Relaxed point defects in Ga2Te5 (I4/m)

Each is one defect in a periodic cell, named by the atoms that it adds and removes. Nearby atoms may have rearranged, and its site needn't be the most stable one. Unless it was free, the lattice is the bulk crystal's, which may come from another functional.

One Ga vacancy (Ga17Te45, net moment 1 μB), relaxed in r2SCAN+rVV10:
62
Lattice="4.0022 4.0022 -10.2936 -4.0022 12.0065 -24.0185 8.0043 16.0086 -6.8624" pbc="T T T"
Ga 4.059 24.024 -36.061
Te 2.743 22.525 -34.325
Te 5.419 25.521 -34.347
Ga 4.111 24.018 -32.628
Te 2.489 17.398 -30.907
Te 1.473 21.526 -30.891
Te 5.517 22.658 -30.863
Te 6.626 26.555 -30.869
Te 3.927 20.055 -30.838
Ga 4.043 24.017 -29.153
Te 0.064 16.027 -27.464
Te 1.529 18.677 -27.487
Te 6.555 21.314 -27.492
Te 2.664 22.558 -27.451
Te 7.985 23.99 -27.466
Te -1.481 13.412 -27.427
Te 5.374 25.517 -27.445
Ga 4.061 16.044 -25.765
Ga -0.016 12.015 -25.724
Ga 3.995 24.04 -25.715
Te 9.357 21.479 -24.052
Te 1.334 13.527 -24.028
Te 2.577 17.358 -24.012
Te 6.666 18.488 -24.039
Te 4.044 20.004 -24.029
Te 5.492 22.684 -24.013
Ga -0.011 12.034 -22.316
Ga 4.039 15.941 -22.299
Ga 8 19.993 -22.334
Te 1.452 10.647 -20.606
Te 2.813 14.387 -20.589
Te 5.43 17.424 -20.611
Te 6.508 21.34 -20.628
Ga -0.002 12.047 -18.89
Ga 4.068 15.935 -18.9
Ga 7.947 19.952 -18.913
Te 2.524 9.388 -17.212
Te -1.341 10.542 -17.152
Te 4.161 11.987 -17.16
Te 1.362 13.526 -17.206
Te 6.614 18.474 -17.174
Te 5.586 14.632 -17.14
Te 11.863 20.006 -17.136
Ga 4 8.01 -15.525
Ga 4.025 15.965 -15.47
Ga 7.96 19.973 -15.471
Te 2.617 6.495 -13.827
Te 0.001 8.012 -13.773
Te 5.387 9.512 -13.843
Te 1.509 10.616 -13.767
Te 9.511 18.674 -13.777
Te 6.575 13.383 -13.746
Te 8.019 16.011 -13.737
Ga 4.036 7.983 -12.224
Te 1.286 5.448 -10.346
Te 4.114 11.934 -10.3
Te 5.476 14.609 -10.321
Te 2.727 9.104 -10.211
Te 4.797 7.221 -9.842
Te 6.583 13.399 -6.903
Te 2.639 6.511 -6.77
Ga 4.08 8.065 -5.214
